Relaxed structures: Im-3m W(110) on Ibam SiSe2(110)

14 cells of W(110) on 3 of SiSe2(110), with [1-13] along [1-13]; the film is strained by +1.1% and −0.2% in the plane and −0.2% along its normal. The learned potential PET-MAD placed the film on the substrate, for up to three pairs of terminations. DFT then relaxed up to 6 Å on each side of the interface, with the rest of the substrate held and the rest of the film rigid, and the same atoms of each slab alone.

The interface (Se48Si24W84), relaxed in r2SCAN+rVV10:
156
Lattice="-8.7762 -5.68 0 8.7762 -5.68 0 0 0 46.08" pbc="T T F"
Se -0.017 -7.787 7.112
Se -2.943 -2.107 7.112
Se 2.908 -2.107 7.112
Se -2.945 -5.8 8.452
Se 2.906 -5.8 8.452
Se -0.019 -0.119 8.452
Si -4.407 -7.507 8.836
Si -1.481 -7.507 8.835
Si 1.444 -7.507 8.836
Si 4.37 -7.507 8.835
Si -1.481 -1.827 8.836
Si 1.444 -1.827 8.835
Se -2.946 -9.222 9.188
Se 2.905 -9.222 9.188
Se -0.021 -3.542 9.188
Se -5.869 -7.226 10.563
Se -0.018 -7.226 10.563
Se 5.833 -7.226 10.563
Se 0 -11.023 12.232
Se -2.925 -5.343 12.232
Se 2.925 -5.343 12.232
Se -2.925 -8.992 13.498
Se 2.925 -8.992 13.498
Se 0 -3.312 13.498
Si -7.313 -5.006 13.954
Si -4.388 -5.006 13.954
Si -1.463 -5.006 13.954
Si 1.463 -5.006 13.954
Si 4.388 -5.006 13.954
Si 7.313 -5.006 13.954
Se -5.851 -6.699 14.41
Se 0 -6.699 14.41
Se 5.851 -6.699 14.41
Se 0 -10.349 15.675
Se -2.925 -4.669 15.675
Se 2.925 -4.669 15.675
Se -2.925 -8.52 17.331
Se 2.925 -8.52 17.331
Se 0 -2.84 17.331
Se -5.851 -6.489 18.597
Se 0 -6.489 18.597
Se 5.851 -6.489 18.597
Si -4.388 -8.183 19.052
Si -1.463 -8.183 19.052
Si 1.463 -8.183 19.052
Si 4.388 -8.183 19.052
Si -1.463 -2.503 19.052
Si 1.463 -2.503 19.052
Se 0 -9.877 19.509
Se -2.925 -4.196 19.509
Se 2.925 -4.196 19.509
Se -2.925 -7.846 20.774
Se 2.925 -7.846 20.774
Se 0 -2.166 20.774
Se -5.971 -5.557 22.539
Se 0.363 -6.5 22.605
Se 3.707 -4.729 22.778
Se -2.528 -4.312 23.077
Si -3.879 -6.224 23.604
Si 1.99 -5.684 23.945
Se 6.962 -6.332 24.096
Si -0.94 -5.436 24.197
Si 4.869 -5.628 24.514
Si -6.546 -4.994 24.616
Se 0.607 -9.221 25.279
Se 3.223 -7.131 25.308
Se 0.722 -4.312 25.375
Se -1.866 -6.824 25.833
Se -4.575 -4.793 25.769
Si 7.835 -5.222 25.983
Se 5.008 -3.849 26.009
Se 1.569 -1.238 25.973
W 1.2 -9.48 27.933
W 2.58 -7.087 27.915
W -5.632 -5.909 27.911
W 0.668 -5.063 27.943
W -1.951 -9.954 27.98
W -0.592 -7.52 27.97
W 5.676 -6.746 28.044
W -2.459 -5.469 27.989
W -4.357 -3.448 27.97
W -1.25 -3.064 28.041
W 1.933 -2.701 28.045
W 0.031 -0.645 27.966
W -3.766 -7.863 28.06
W 3.775 -4.678 28.059
W 2.839 -9.348 30.127
W -0.289 -9.753 30.163
W -2.182 -7.722 30.162
W 0.957 -7.317 30.157
W 4.089 -6.919 30.162
W 7.198 -6.482 30.186
W -7.201 -6.091 30.171
W -4.066 -5.664 30.175
W -0.926 -5.303 30.165
W 2.188 -4.906 30.196
W 5.327 -4.468 30.213
W -2.793 -3.258 30.171
W 0.324 -2.851 30.163
W 3.454 -2.432 30.175
W -1.868 -9.947 32.405
W 1.263 -9.544 32.394
W -3.748 -7.917 32.407
W -0.61 -7.521 32.396
W 2.514 -7.12 32.393
W 5.653 -6.711 32.4
W -5.631 -5.886 32.393
W -2.495 -5.493 32.391
W 0.635 -5.081 32.397
W 3.769 -4.678 32.401
W -4.383 -3.456 32.399
W -1.246 -3.055 32.401
W 1.886 -2.649 32.405
W 0.018 -0.621 32.398
W -0.304 -9.749 34.626
W 2.83 -9.343 34.626
W -2.185 -7.72 34.626
W 0.95 -7.315 34.626
W 4.084 -6.909 34.626
W 7.218 -6.503 34.626
W -7.199 -6.098 34.626
W -4.065 -5.692 34.626
W -0.931 -5.286 34.626
W 2.204 -4.88 34.626
W 5.338 -4.475 34.626
W -2.811 -3.257 34.626
W 0.323 -2.852 34.626
W 3.457 -2.446 34.626
W -1.868 -9.954 36.847
W 1.266 -9.548 36.847
W -3.749 -7.925 36.847
W -0.614 -7.52 36.847
W 2.52 -7.114 36.847
W 5.654 -6.708 36.847
W -5.629 -5.897 36.847
W -2.495 -5.491 36.847
W 0.64 -5.085 36.847
W 3.774 -4.679 36.847
W -4.375 -3.462 36.847
W -1.241 -3.057 36.847
W 1.893 -2.651 36.847
W 0.013 -0.622 36.847
W -0.294 -9.753 38.991
W 2.84 -9.347 38.991
W -2.175 -7.724 38.991
W 0.959 -7.319 38.991
W 4.094 -6.913 38.991
W 7.228 -6.507 38.991
W -7.19 -6.101 38.991
W -4.056 -5.696 38.991
W -0.921 -5.29 38.991
W 2.213 -4.884 38.991
W 5.347 -4.479 38.991
W -2.802 -3.261 38.991
W 0.332 -2.856 38.991
W 3.467 -2.45 38.991

The strained slab of Im-3m W(110) alone (W84), relaxed in r2SCAN+rVV10:
84
Lattice="-8.7762 -5.68 0 8.7762 -5.68 0 0 0 24" pbc="T T F"
W -1.879 -9.954 6.506
W 1.256 -9.548 6.506
W -3.759 -7.925 6.507
W -0.625 -7.519 6.506
W 2.509 -7.114 6.506
W 5.644 -6.708 6.507
W -5.64 -5.897 6.507
W -2.505 -5.491 6.507
W 0.629 -5.085 6.507
W 3.763 -4.679 6.507
W -4.386 -3.462 6.507
W -1.252 -3.056 6.507
W 1.882 -2.65 6.507
W 0.002 -0.622 6.506
W -0.313 -9.751 8.652
W 2.822 -9.345 8.652
W -2.193 -7.723 8.652
W 0.941 -7.317 8.652
W 4.075 -6.911 8.652
W 7.21 -6.505 8.652
W -7.208 -6.1 8.652
W -4.074 -5.694 8.652
W -0.939 -5.288 8.652
W 2.195 -4.883 8.652
W 5.329 -4.477 8.652
W -2.82 -3.26 8.652
W 0.314 -2.854 8.652
W 3.449 -2.448 8.652
W -1.881 -9.954 10.887
W 1.254 -9.548 10.887
W -3.761 -7.925 10.887
W -0.627 -7.519 10.887
W 2.508 -7.113 10.887
W 5.642 -6.708 10.887
W -5.642 -5.896 10.887
W -2.507 -5.491 10.887
W 0.627 -5.085 10.887
W 3.761 -4.679 10.887
W -4.388 -3.462 10.887
W -1.254 -3.056 10.887
W 1.881 -2.651 10.887
W 0 -0.622 10.887
W -0.314 -9.75 13.117
W 2.82 -9.344 13.117
W -2.195 -7.721 13.117
W 0.94 -7.316 13.117
W 4.074 -6.91 13.117
W 7.208 -6.504 13.117
W -7.209 -6.098 13.117
W -4.075 -5.693 13.117
W -0.941 -5.287 13.117
W 2.193 -4.881 13.117
W 5.328 -4.476 13.117
W -2.821 -3.259 13.117
W 0.313 -2.853 13.117
W 3.447 -2.447 13.117
W -1.878 -9.955 15.338
W 1.256 -9.549 15.338
W -3.759 -7.926 15.338
W -0.624 -7.521 15.338
W 2.51 -7.115 15.338
W 5.644 -6.709 15.338
W -5.639 -5.898 15.338
W -2.505 -5.492 15.338
W 0.629 -5.086 15.338
W 3.764 -4.681 15.338
W -4.385 -3.463 15.338
W -1.251 -3.058 15.338
W 1.883 -2.652 15.338
W 0.003 -0.623 15.338
W -0.304 -9.754 17.482
W 2.83 -9.348 17.482
W -2.185 -7.725 17.482
W 0.949 -7.319 17.482
W 4.084 -6.914 17.482
W 7.218 -6.508 17.482
W -7.2 -6.102 17.482
W -4.066 -5.697 17.482
W -0.931 -5.291 17.482
W 2.203 -4.885 17.482
W 5.337 -4.48 17.482
W -2.812 -3.262 17.482
W 0.322 -2.857 17.482
W 3.457 -2.451 17.482
